Relaxed point defects in BVO3 (R-3c)

Each is one defect in a periodic cell, named by the atoms that it adds and removes. Nearby atoms may have rearranged, and its site needn't be the most stable one. Unless it was free, the lattice is the bulk crystal's, which may come from another functional.

One interstitial H atom (B6HO18V6, net moment 13 μB), relaxed in r2SCAN+U with the lattice free:
31
Lattice="0.0152 2.7234 -4.9034 6.9875 -6.7594 4.9087 13.9878 -18.8714 4.9659" pbc="T T T"
V 4.66 -2.658 -2.419
O 1.612 -0.222 -1.352
O 6.028 -5.374 -1.216
B 2.379 -1.434 -1.179
V 11.642 -12.072 0.054
V 9.323 -8.075 0.051
O 9.968 -11.903 1.176
O 5.563 -6.676 1.226
B 6.929 -6.66 1.231
O 7.646 -5.486 1.229
O 3.239 -2.684 1.216
O 12.306 -13.591 1.278
B 9.289 -10.712 1.271
O 9.984 -9.523 1.3
O 5.299 -3.869 1.298
O 7.64 -7.848 1.381
V 13.925 -13.492 2.524
H 8.086 -7.291 2.732
O 13.288 -17.357 3.732
O 10.941 -13.318 3.736
B 11.635 -12.126 3.712
O 10.952 -10.93 3.696
O 8.625 -9.323 3.742
O 17.708 -20.222 3.798
B 13.97 -16.16 3.766
O 15.351 -16.147 3.781
O 13.277 -14.963 3.781
V 20.916 -22.874 5.036
B 18.604 -21.548 6.206
O 14.895 -17.478 6.23
V 16.316 -20.143 7.364
